Relaxed structures from a DFT study of a free-standing (-111) film of 4 cation layers cut from monoclinic (P21/c) Hf0.5Zr0.5O2; Hf and Zr in alternate planes, bare

They can include metastable forms, forms that only their symmetry keeps from distorting, and reference structures, such as a clean host or a free molecule. Many lattices were held, and may come from another functional. Learned potentials proposed many of the starting structures, and made any amorphous part.

A film (8 Hf, 32 O and 8 Zr atoms), relaxed in r2SCAN+rVV10:
48
Lattice="6.7262 0 0 3.2387 6.5365 0 0 0 25.9" pbc="T T F"
O 8.5 4.354 6.979
O 5.556 3.508 7.426
O 0.271 0.179 7.529
O 3.402 2.32 7.846
Zr 3.534 4.453 7.84
Hf 5.391 1.561 8.144
O 7.273 6.496 8.17
Zr 2.077 0.857 8.412
Hf 7.139 4.447 8.428
O 7.338 2.307 8.928
O 5.162 5.405 9.125
O 2.356 4.533 9.465
O 5.125 1.856 10.099
O 2.37 1.135 10.493
O 6.888 4.25 10.704
Zr 7.1 2.064 11.043
O 0.199 0.006 11.153
Hf 5.38 5.622 11.253
Zr 8.851 4.989 11.448
O 4.086 4.073 11.578
Hf 3.864 2.056 11.73
O 7.33 6.41 12.022
O 1.905 2.96 12.248
O 5.781 2.165 12.598
O 5.166 6.017 13.286
O 9.082 5.261 13.66
O 3.619 1.823 13.863
Zr 7.101 6.16 14.159
O 6.909 4.13 14.293
Hf 2.124 3.232 14.435
Zr 5.585 2.605 14.636
O 0.826 1.657 14.706
Hf 3.872 6.152 14.86
O 4.059 3.982 15.186
O 5.376 0.544 15.414
O 5.818 6.348 15.793
O 1.865 3.617 16.422
O 5.818 2.803 16.768
O 3.62 5.916 16.974
Hf 5.651 0.813 17.464
Zr 3.798 3.758 17.511
Zr 2.344 0.104 17.77
O 3.733 1.685 17.777
Hf 7.397 3.731 18.013
O 7.592 5.84 17.972
O 7.406 1.523 18.381
O 5.436 4.688 18.49
O 2.434 3.823 18.921
